Relaxed structures from a DFT study of Sc substituting for Al at the Σ3 (112)[1-10] symmetric tilt grain boundary in L12 Al3Sc

They can include metastable forms and reference structures, such as a clean host or a free molecule. Learned potentials proposed many of the starting structures, and made any amorphous part.

A slab (Al179Sc61, net moment 0.4 μB), relaxed in r2SCAN with the first 40 atoms held:
240
Lattice="11.5587 7.0782 0 -11.5587 7.0782 0 0 0 37.88" pbc="T T F"
Sc -2.837 4.815 17.928
Sc 2.929 4.818 17.918
Sc -2.837 11.892 17.928
Sc 2.929 11.896 17.918
Al -5.735 4.847 17.97
Al 0.047 4.75 18.023
Al 5.824 4.847 17.97
Al 0.047 11.828 18.023
Al -9.948 7.14 18.99
Al -1.516 7.138 18.99
Al 1.611 7.14 18.99
Al 10.043 7.139 18.99
Al -7.164 7.185 18.992
Al -4.304 7.18 18.992
Al 4.395 7.185 18.992
Al 7.255 7.18 18.992
Sc 0.047 2.251 20.009
Sc 0.047 9.329 20.009
Al -7.126 4.617 20.231
Al -4.346 4.615 20.234
Al 4.433 4.617 20.231
Al 7.213 4.615 20.234
Al -1.445 4.704 20.295
Al 1.534 4.707 20.292
Al -1.445 11.782 20.295
Al 1.534 11.785 20.292
Sc -2.911 2.212 20.728
Sc 2.998 2.212 20.741
Al -5.736 9.197 20.747
Al 5.823 9.198 20.747
Sc -2.911 9.29 20.728
Sc 2.998 9.29 20.741
Al -7.139 6.947 21.748
Al 4.42 6.946 21.748
Al -10.132 7.026 21.709
Al -1.352 7.026 21.714
Al 1.427 7.026 21.709
Al 10.207 7.026 21.714
Al -4.331 6.947 21.751
Al 7.228 6.947 21.751
Al -2.566 7.13 6.49
Sc 5.98 7.057 6.485
Al 8.904 7.176 6.484
Al 0.047 0.602 6.59
Al 0.101 7.744 6.6
Al -5.503 7.126 6.699
Al 1.673 2.561 7.138
Al 1.76 9.642 7.127
Al -1.627 2.545 7.218
Al 4.476 9.498 7.178
Al 7.281 9.464 7.207
Al -1.673 9.602 7.186
Al -7.146 9.38 7.256
Al -4.294 9.45 7.303
Sc -0.04 4.999 7.472
Sc -0.026 12.022 7.499
Al 5.804 4.7 8.008
Al -5.756 4.793 8.031
Sc 3.032 4.797 8.042
Sc 3.025 11.923 8.031
Sc -2.975 4.829 8.116
Sc -2.977 11.895 8.114
Al -10.035 7.208 8.8
Al 1.547 7.189 8.793
Al -1.421 7.206 8.923
Al 4.392 7.216 8.86
Al 10.138 7.198 8.912
Al -7.164 7.198 8.954
Al -4.241 7.224 9.048
Al 7.298 7.217 8.961
Al 2.938 2.444 9.721
Sc 0.06 2.498 9.709
Al 2.967 9.54 9.687
Sc 0.059 9.567 9.682
Al -2.851 2.459 9.761
Al -2.846 9.539 9.79
Sc 5.84 9.552 9.822
Sc -5.734 9.535 9.858
Al -1.358 4.869 10.496
Al 1.461 4.872 10.472
Al -1.359 11.939 10.496
Al 1.458 11.95 10.46
Al -7.193 4.848 10.583
Al -4.294 4.845 10.619
Al 4.375 4.836 10.577
Al 7.265 4.829 10.615
Al 0.049 0.135 11.388
Sc -8.641 7.207 11.438
Al 0.07 7.216 11.384
Sc 2.946 7.207 11.402
Al 5.823 7.195 11.431
Al -5.744 7.194 11.466
Sc -2.828 7.194 11.483
Sc 8.716 7.193 11.453
Al 1.481 2.494 12.243
Al 1.493 9.567 12.225
Al -1.389 2.483 12.253
Al -7.188 9.548 12.304
Al -4.281 9.548 12.318
Al 4.381 9.549 12.288
Al 7.274 9.548 12.3
Al -1.374 9.561 12.257
Sc -5.736 4.84 13.098
Al -2.828 4.825 13.091
Al 2.921 4.839 13.062
Sc 5.824 4.84 13.094
Sc 0.048 4.852 13.055
Al -2.826 11.904 13.083
Sc 0.054 11.926 13.052
Al 2.923 11.911 13.069
Al -10.076 7.215 13.932
Al -7.197 7.213 13.943
Al -1.382 7.215 13.945
Al 1.494 7.216 13.921
Al 4.369 7.216 13.926
Al 7.278 7.214 13.939
Al 10.166 7.213 13.937
Al -4.278 7.214 13.956
Sc -2.844 2.479 14.848
Al 0.045 2.479 14.799
Sc 2.933 2.485 14.835
Al -5.735 9.572 14.821
Sc -2.84 9.557 14.848
Al 0.049 9.557 14.797
Sc 2.937 9.562 14.833
Al 5.823 9.57 14.816
Al 1.478 4.853 15.547
Al 4.374 4.871 15.546
Al 1.477 11.929 15.548
Al -1.383 4.848 15.557
Al -7.185 4.869 15.551
Al -4.283 4.866 15.558
Al 7.277 4.867 15.554
Al -1.383 11.927 15.554
Sc -5.735 7.218 16.418
Sc 5.825 7.218 16.411
Sc 0.045 0.116 16.474
Al -8.612 7.218 16.456
Al -2.856 7.216 16.466
Sc 0.048 7.195 16.476
Al 2.949 7.218 16.452
Al 8.701 7.214 16.462
Al 1.542 2.396 17.45
Al 1.545 9.473 17.45
Al -1.45 2.394 17.455
Al -1.448 9.473 17.455
Al -7.157 9.506 17.561
Al -4.308 9.503 17.575
Al 4.403 9.506 17.556
Al 7.25 9.502 17.572
Al -2.857 4.577 22.625
Al 2.944 4.574 22.623
Al -2.857 11.655 22.625
Al 2.944 11.652 22.623
Sc -5.739 4.563 22.656
Sc 0.046 4.615 22.652
Sc 5.819 4.563 22.657
Sc 0.046 11.694 22.651
Al -1.382 2.222 23.289
Al 1.465 2.22 23.291
Al -1.382 9.3 23.289
Al 1.465 9.298 23.291
Al 7.268 9.28 23.35
Al -7.175 9.281 23.356
Al -4.29 9.28 23.35
Al 4.383 9.28 23.355
Sc -8.63 6.974 24.237
Al -5.73 6.966 24.233
Al 0.036 6.984 24.223
Sc 2.929 6.974 24.237
Al 5.828 6.966 24.233
Al 0.036 14.062 24.223
Sc -2.843 6.971 24.262
Sc 8.715 6.971 24.262
Al -7.177 4.61 25.11
Al -4.294 4.611 25.101
Al -1.399 4.611 25.09
Al 1.488 4.612 25.101
Al 4.381 4.61 25.111
Al 7.265 4.611 25.101
Al -1.399 11.689 25.089
Al 1.488 11.691 25.1
Al -2.841 2.234 25.895
Sc 0.035 2.249 25.861
Al 2.933 2.243 25.914
Sc -5.723 9.32 25.879
Al -2.841 9.313 25.895
Sc 0.035 9.328 25.861
Al 2.933 9.321 25.914
Sc 5.836 9.32 25.879
Al -10.11 6.968 26.729
Al -7.14 6.963 26.732
Al 1.448 6.968 26.728
Al 4.419 6.963 26.731
Al -4.29 6.959 26.797
Al -1.398 6.962 26.791
Al 7.269 6.959 26.797
Al 10.16 6.962 26.791
Sc -2.844 4.563 27.541
Sc -2.843 11.641 27.541
Al -5.717 4.586 27.65
Al 0.028 4.587 27.639
Sc 2.933 4.627 27.609
Al 5.842 4.586 27.649
Al 0.029 11.665 27.64
Sc 2.933 11.705 27.607
Al 1.449 2.273 28.44
Al -1.379 9.305 28.45
Al -7.139 9.351 28.442
Al 1.449 9.352 28.44
Al 4.42 9.352 28.442
Al -1.379 2.226 28.451
Al -4.306 9.302 28.456
Al 7.253 9.302 28.455
Al -8.625 7.111 28.994
Al 2.934 7.115 28.989
Al -2.844 6.848 29.329
Al 8.715 6.848 29.329
Sc -5.774 6.953 29.367
Sc 0.089 6.952 29.363
Sc 5.785 6.954 29.366
Sc 0.089 14.03 29.364
Al -7.06 4.492 30.186
Al -4.261 4.541 30.177
Al -1.426 4.542 30.18
Al 1.363 4.491 30.177
Al 4.504 4.489 30.184
Al 7.299 4.541 30.177
Al -1.425 11.62 30.179
Al 1.368 11.572 30.178
Sc -2.841 2.107 30.911
Sc 2.938 2.117 30.923
Al 0.012 2.339 30.923
Sc -2.84 9.185 30.911
Sc 2.938 9.193 30.923
Al -5.7 9.416 30.929
Al 0.014 9.418 30.922
Al 5.857 9.418 30.927
Al -8.632 6.221 31.409
Al 2.927 6.216 31.4

A slab (Al179Sc61), relaxed in r2SCAN with the first 40 atoms held:
240
Lattice="11.5587 7.0782 0 -11.5587 7.0782 0 0 0 37.88" pbc="T T F"
Sc -2.837 4.815 17.928
Sc 2.929 4.818 17.918
Sc -2.837 11.892 17.928
Sc 2.929 11.896 17.918
Al -5.735 4.847 17.97
Al 0.047 4.75 18.023
Al 5.824 4.847 17.97
Al 0.047 11.828 18.023
Al -9.948 7.14 18.99
Al -1.516 7.138 18.99
Al 1.611 7.14 18.99
Al 10.043 7.139 18.99
Al -7.164 7.185 18.992
Al -4.304 7.18 18.992
Al 4.395 7.185 18.992
Al 7.255 7.18 18.992
Sc 0.047 2.251 20.009
Sc 0.047 9.329 20.009
Al -7.126 4.617 20.231
Al -4.346 4.615 20.234
Al 4.433 4.617 20.231
Al 7.213 4.615 20.234
Al -1.445 4.704 20.295
Al 1.534 4.707 20.292
Al -1.445 11.782 20.295
Al 1.534 11.785 20.292
Sc -2.911 2.212 20.728
Sc 2.998 2.212 20.741
Al -5.736 9.197 20.747
Al 5.823 9.198 20.747
Sc -2.911 9.29 20.728
Sc 2.998 9.29 20.741
Al -7.139 6.947 21.748
Al 4.42 6.946 21.748
Al -10.132 7.026 21.709
Al -1.352 7.026 21.714
Al 1.427 7.026 21.709
Al 10.207 7.026 21.714
Al -4.331 6.947 21.751
Al 7.228 6.947 21.751
Al -2.399 7.044 6.479
Al 8.965 7.127 6.477
Al 0.103 0.579 6.57
Al -5.235 6.878 6.611
Al 0.215 7.668 6.577
Al 6.022 7.149 6.679
Sc -7.046 9.303 6.906
Al 1.724 9.649 7.131
Al -1.61 2.511 7.192
Al 1.599 2.609 7.168
Al -4.167 9.281 7.222
Al 4.432 9.403 7.246
Al -1.576 9.56 7.185
Al 7.302 9.424 7.297
Sc -0.086 5.001 7.545
Sc -0.033 12.04 7.504
Al -5.756 4.677 7.992
Al 5.736 4.829 8.044
Sc 2.972 4.877 8.013
Sc 3.03 11.895 8.017
Sc -3 4.818 8.116
Sc -3 11.86 8.059
Al -9.975 7.222 8.76
Al -7.112 7.179 8.892
Al -1.401 7.211 8.946
Al 1.533 7.216 8.857
Al 10.127 7.187 8.909
Al 4.395 7.215 8.954
Al 7.317 7.202 9.023
Al -4.246 7.206 9.061
Al 2.975 2.444 9.6
Sc 0.049 2.484 9.711
Al 2.962 9.541 9.718
Sc 0.07 9.577 9.706
Al -2.834 2.451 9.792
Al -2.832 9.521 9.754
Sc -5.713 9.561 9.791
Sc 5.851 9.541 9.857
Al -1.363 4.863 10.509
Al 1.456 4.868 10.473
Al -1.37 11.942 10.476
Al 1.464 11.963 10.457
Al -4.289 4.828 10.626
Al 4.353 4.848 10.57
Al 7.264 4.84 10.592
Al -7.185 4.851 10.565
Al 0.058 0.13 11.385
Sc -8.633 7.213 11.418
Al -5.745 7.201 11.437
Al 0.063 7.214 11.399
Sc 2.928 7.211 11.447
Sc -2.832 7.191 11.479
Al 5.817 7.191 11.455
Sc 8.723 7.187 11.476
Al 1.492 2.494 12.227
Al 1.488 9.576 12.245
Al -1.379 2.481 12.261
Al -4.287 9.549 12.293
Al 4.378 9.549 12.304
Al 7.279 9.543 12.317
Al -7.188 9.552 12.264
Al -1.381 9.562 12.256
Sc 0.046 11.929 13.047
Sc -5.738 4.841 13.088
Al -2.825 4.823 13.092
Sc 0.056 4.848 13.059
Al 2.923 4.839 13.072
Sc 5.822 4.839 13.086
Al -2.831 11.899 13.084
Al 2.92 11.918 13.061
Al -10.069 7.213 13.927
Al -7.197 7.216 13.926
Al -4.281 7.214 13.946
Al -1.384 7.213 13.947
Al 1.489 7.217 13.94
Al 4.366 7.214 13.944
Al 10.174 7.21 13.944
Al 7.28 7.209 13.952
Sc -2.842 2.475 14.85
Al 0.05 2.475 14.799
Sc 2.938 2.483 14.824
Al -5.736 9.569 14.807
Sc -2.845 9.557 14.839
Al 0.046 9.559 14.803
Sc 2.936 9.564 14.84
Al 5.824 9.572 14.822
Al -7.186 4.872 15.546
Al 4.376 4.867 15.549
Al 1.476 11.932 15.546
Al -1.382 4.847 15.556
Al 1.478 4.849 15.551
Al -4.282 4.866 15.555
Al 7.274 4.861 15.555
Al -1.384 11.925 15.554
Sc -5.736 7.219 16.409
Sc 5.825 7.218 16.416
Sc 0.046 0.115 16.477
Al -8.612 7.22 16.452
Al -2.858 7.216 16.462
Sc 0.047 7.195 16.48
Al 2.948 7.218 16.457
Al 8.702 7.212 16.465
Al 1.544 2.396 17.446
Al -1.449 2.394 17.457
Al -1.45 9.473 17.454
Al 1.545 9.474 17.453
Al -7.157 9.506 17.556
Al -4.311 9.504 17.567
Al 4.403 9.507 17.563
Al 7.249 9.503 17.577
Al -2.857 4.577 22.625
Al 2.944 4.574 22.624
Al -2.857 11.655 22.624
Al 2.944 11.652 22.624
Sc -5.739 4.563 22.656
Sc 0.046 4.616 22.652
Sc 5.819 4.563 22.656
Sc 0.046 11.694 22.651
Al -1.382 2.222 23.289
Al 1.465 2.22 23.291
Al -4.29 9.28 23.35
Al -1.382 9.3 23.288
Al 1.466 9.298 23.291
Al 7.268 9.28 23.35
Al -7.175 9.281 23.356
Al 4.383 9.281 23.356
Sc -8.63 6.974 24.237
Al -5.73 6.966 24.233
Al 0.036 6.984 24.223
Sc 2.929 6.974 24.237
Al 5.828 6.966 24.233
Al 0.036 14.063 24.223
Sc -2.843 6.971 24.262
Sc 8.715 6.971 24.262
Al -7.177 4.61 25.11
Al -4.294 4.611 25.101
Al -1.399 4.611 25.089
Al 1.488 4.612 25.101
Al 4.381 4.61 25.11
Al 7.265 4.611 25.101
Al -1.399 11.69 25.089
Al 1.488 11.69 25.101
Al -2.841 2.235 25.895
Sc 0.035 2.25 25.861
Al 2.933 2.243 25.914
Sc -5.723 9.32 25.879
Al -2.841 9.313 25.895
Sc 0.035 9.328 25.861
Al 2.933 9.322 25.914
Sc 5.836 9.32 25.879
Al -10.111 6.968 26.728
Al -7.14 6.963 26.731
Al 1.448 6.968 26.729
Al 4.419 6.963 26.731
Al -4.29 6.959 26.797
Al -1.398 6.962 26.791
Al 7.269 6.959 26.797
Al 10.16 6.962 26.791
Sc -2.843 4.563 27.541
Sc -2.843 11.641 27.54
Al -5.717 4.586 27.65
Al 0.028 4.588 27.639
Sc 2.933 4.628 27.608
Al 5.842 4.586 27.649
Al 0.029 11.666 27.639
Sc 2.933 11.706 27.608
Al 1.449 2.274 28.44
Al -7.139 9.352 28.442
Al 1.449 9.352 28.44
Al 4.42 9.352 28.442
Al -1.379 2.227 28.45
Al -4.305 9.303 28.455
Al -1.379 9.305 28.45
Al 7.253 9.303 28.455
Al -8.625 7.114 28.991
Al 2.934 7.113 28.991
Al -2.844 6.848 29.329
Al 8.715 6.848 29.329
Sc -5.774 6.954 29.366
Sc 0.089 6.953 29.363
Sc 5.785 6.954 29.366
Sc 0.089 14.031 29.363
Al -7.057 4.49 30.185
Al -4.261 4.541 30.177
Al -1.426 4.542 30.18
Al 1.365 4.492 30.178
Al 4.501 4.491 30.185
Al 7.298 4.541 30.177
Al -1.426 11.62 30.18
Al 1.365 11.57 30.178
Sc -2.84 2.107 30.911
Sc 2.938 2.116 30.923
Al 0.013 2.339 30.922
Sc -2.841 9.186 30.911
Sc 2.938 9.194 30.923
Al -5.701 9.417 30.928
Al 0.013 9.417 30.922
Al 5.858 9.417 30.928
Al -8.632 6.219 31.403
Al 2.927 6.218 31.404

A slab (Al179Sc61, net moment 0.8 μB), relaxed in r2SCAN with the first 40 atoms held:
240
Lattice="11.5587 7.0782 0 -11.5587 7.0782 0 0 0 37.88" pbc="T T F"
Sc -2.837 4.815 17.928
Sc 2.929 4.818 17.918
Sc -2.837 11.892 17.928
Sc 2.929 11.896 17.918
Al -5.735 4.847 17.97
Al 0.047 4.75 18.023
Al 5.824 4.847 17.97
Al 0.047 11.828 18.023
Al -9.948 7.14 18.99
Al -1.516 7.138 18.99
Al 1.611 7.14 18.99
Al 10.043 7.139 18.99
Al -7.164 7.185 18.992
Al -4.304 7.18 18.992
Al 4.395 7.185 18.992
Al 7.255 7.18 18.992
Sc 0.047 2.251 20.009
Sc 0.047 9.329 20.009
Al -7.126 4.617 20.231
Al -4.346 4.615 20.234
Al 4.433 4.617 20.231
Al 7.213 4.615 20.234
Al -1.445 4.704 20.295
Al 1.534 4.707 20.292
Al -1.445 11.782 20.295
Al 1.534 11.785 20.292
Sc -2.911 2.212 20.728
Sc 2.998 2.212 20.741
Al -5.736 9.197 20.747
Al 5.823 9.198 20.747
Sc -2.911 9.29 20.728
Sc 2.998 9.29 20.741
Al -7.139 6.947 21.748
Al 4.42 6.946 21.748
Al -10.132 7.026 21.709
Al -1.352 7.026 21.714
Al 1.427 7.026 21.709
Al 10.207 7.026 21.714
Al -4.331 6.947 21.751
Al 7.228 6.947 21.751
Sc 8.75 7.005 6.258
Al -2.53 7.117 6.479
Al 0.047 0.633 6.596
Al 0.139 7.668 6.565
Al -5.464 7.135 6.701
Al 5.763 7.3 6.676
Al 1.734 2.557 7.13
Al 1.661 9.667 7.146
Al -1.688 2.493 7.169
Al -7.104 9.416 7.224
Al 4.354 9.53 7.234
Al -1.592 9.582 7.178
Al -4.224 9.447 7.279
Al 7.251 9.42 7.279
Sc -0.043 4.952 7.493
Sc -0.03 12.06 7.551
Al 5.894 4.81 7.888
Al -5.78 4.768 7.979
Sc 3.061 4.826 8.009
Sc 3.002 11.926 8.042
Sc -2.995 4.828 8.097
Sc -2.9 11.811 8.243
Al -10.009 7.218 8.787
Al 1.537 7.199 8.798
Al 10.072 7.201 8.842
Al -7.155 7.222 8.934
Al -1.403 7.189 8.921
Al 4.377 7.217 8.948
Al 7.304 7.179 8.93
Al -4.233 7.226 9.055
Sc 0.042 2.482 9.67
Al 2.958 2.466 9.696
Al 2.939 9.547 9.703
Sc 0.049 9.578 9.711
Al -2.864 2.457 9.758
Al -2.833 9.508 9.819
Sc -5.71 9.569 9.828
Sc 5.827 9.552 9.826
Al -1.36 4.862 10.49
Al 1.458 4.865 10.452
Al -1.341 11.951 10.545
Al 1.466 11.957 10.482
Al -4.297 4.842 10.611
Al 4.37 4.842 10.568
Al 7.265 4.843 10.634
Al -7.193 4.854 10.577
Al 0.052 0.141 11.373
Sc -8.63 7.217 11.425
Al 0.066 7.207 11.387
Sc 2.934 7.205 11.418
Al 5.824 7.198 11.441
Al -5.741 7.203 11.452
Sc -2.827 7.189 11.486
Sc 8.718 7.2 11.453
Al -1.382 2.484 12.246
Al 1.482 2.5 12.224
Al 1.488 9.57 12.243
Al -4.284 9.546 12.32
Al 7.271 9.549 12.299
Al -7.181 9.551 12.291
Al -1.376 9.56 12.277
Al 4.376 9.555 12.289
Sc -5.735 4.844 13.09
Al -2.828 4.823 13.088
Sc 0.049 4.849 13.055
Al 2.918 4.833 13.057
Sc 5.818 4.843 13.09
Al -2.826 11.91 13.096
Sc 0.057 11.932 13.065
Al 2.926 11.918 13.068
Al -10.074 7.222 13.926
Al -7.194 7.216 13.935
Al -1.382 7.214 13.95
Al 1.49 7.212 13.93
Al 4.367 7.215 13.93
Al 7.281 7.215 13.943
Al 10.169 7.216 13.939
Al -4.28 7.216 13.955
Sc -2.845 2.478 14.842
Al 0.045 2.479 14.793
Sc 2.935 2.485 14.831
Al -5.735 9.573 14.819
Al 0.049 9.556 14.804
Sc 2.937 9.561 14.835
Al 5.824 9.57 14.812
Sc -2.842 9.557 14.857
Al -7.184 4.87 15.547
Al 1.477 4.85 15.547
Al 4.371 4.872 15.545
Al 1.48 11.933 15.549
Al -1.383 4.846 15.556
Al -4.284 4.865 15.556
Al 7.277 4.868 15.555
Al -1.383 11.93 15.557
Sc -5.736 7.22 16.416
Sc 5.824 7.219 16.413
Sc 0.047 0.118 16.474
Al -8.611 7.22 16.455
Al -2.857 7.215 16.467
Sc 0.048 7.194 16.478
Al 2.948 7.217 16.454
Al 8.702 7.215 16.462
Al 1.543 2.397 17.45
Al -1.449 2.395 17.452
Al -1.449 9.472 17.459
Al 1.546 9.473 17.452
Al -7.157 9.506 17.561
Al -4.31 9.504 17.577
Al 4.403 9.506 17.559
Al 7.25 9.503 17.571
Al -2.857 4.576 22.625
Al 2.944 4.574 22.623
Al -2.857 11.654 22.625
Al 2.944 11.652 22.623
Sc -5.739 4.563 22.656
Sc 0.046 4.616 22.652
Sc 5.82 4.563 22.657
Sc 0.046 11.694 22.652
Al -1.382 2.222 23.288
Al 1.465 2.22 23.291
Al -1.382 9.3 23.289
Al 1.465 9.298 23.291
Al -7.175 9.281 23.356
Al -4.29 9.28 23.35
Al 4.383 9.28 23.356
Al 7.269 9.28 23.35
Sc -8.63 6.974 24.237
Al -5.73 6.965 24.233
Al 0.036 6.984 24.223
Sc 2.929 6.974 24.237
Al 5.829 6.965 24.233
Al 0.036 14.063 24.223
Sc -2.843 6.971 24.262
Sc 8.716 6.971 24.262
Al -7.177 4.61 25.11
Al -4.293 4.61 25.101
Al -1.399 4.611 25.089
Al 1.488 4.612 25.101
Al 4.382 4.61 25.111
Al 7.265 4.61 25.101
Al -1.399 11.69 25.089
Al 1.488 11.69 25.1
Al -2.841 2.235 25.895
Sc 0.035 2.249 25.861
Al 2.933 2.243 25.914
Sc -5.723 9.32 25.879
Al -2.841 9.313 25.895
Sc 0.035 9.328 25.861
Al 2.933 9.321 25.914
Sc 5.836 9.32 25.879
Al -10.11 6.968 26.729
Al -7.14 6.963 26.732
Al 1.448 6.968 26.728
Al 4.419 6.963 26.731
Al -4.29 6.959 26.797
Al -1.398 6.962 26.791
Al 7.269 6.959 26.797
Al 10.16 6.962 26.791
Sc -2.843 4.563 27.541
Sc -2.843 11.641 27.541
Al -5.717 4.586 27.65
Al 0.029 4.587 27.639
Sc 2.933 4.628 27.609
Al 5.842 4.586 27.65
Al 0.029 11.665 27.639
Sc 2.933 11.705 27.607
Al 1.449 2.273 28.44
Al -1.379 9.305 28.45
Al -7.139 9.352 28.442
Al 1.449 9.352 28.44
Al 4.42 9.352 28.442
Al -1.379 2.227 28.45
Al -4.305 9.302 28.456
Al 7.253 9.302 28.455
Al -8.625 7.112 28.992
Al 2.934 7.114 28.99
Al -2.843 6.848 29.329
Al 8.715 6.848 29.329
Sc -5.774 6.953 29.367
Sc 0.089 6.952 29.363
Sc 5.785 6.954 29.366
Sc 0.089 14.03 29.363
Al -7.059 4.491 30.185
Al -4.261 4.541 30.177
Al -1.426 4.542 30.18
Al 1.364 4.491 30.177
Al 4.503 4.489 30.185
Al 7.298 4.541 30.177
Al -1.425 11.62 30.179
Al 1.367 11.571 30.178
Sc -2.841 2.107 30.911
Sc 2.938 2.116 30.923
Al 0.013 2.339 30.923
Sc -2.84 9.185 30.911
Sc 2.938 9.193 30.923
Al -5.7 9.416 30.929
Al 0.014 9.418 30.922
Al 5.858 9.417 30.928
Al -8.631 6.22 31.406
Al 2.927 6.217 31.401
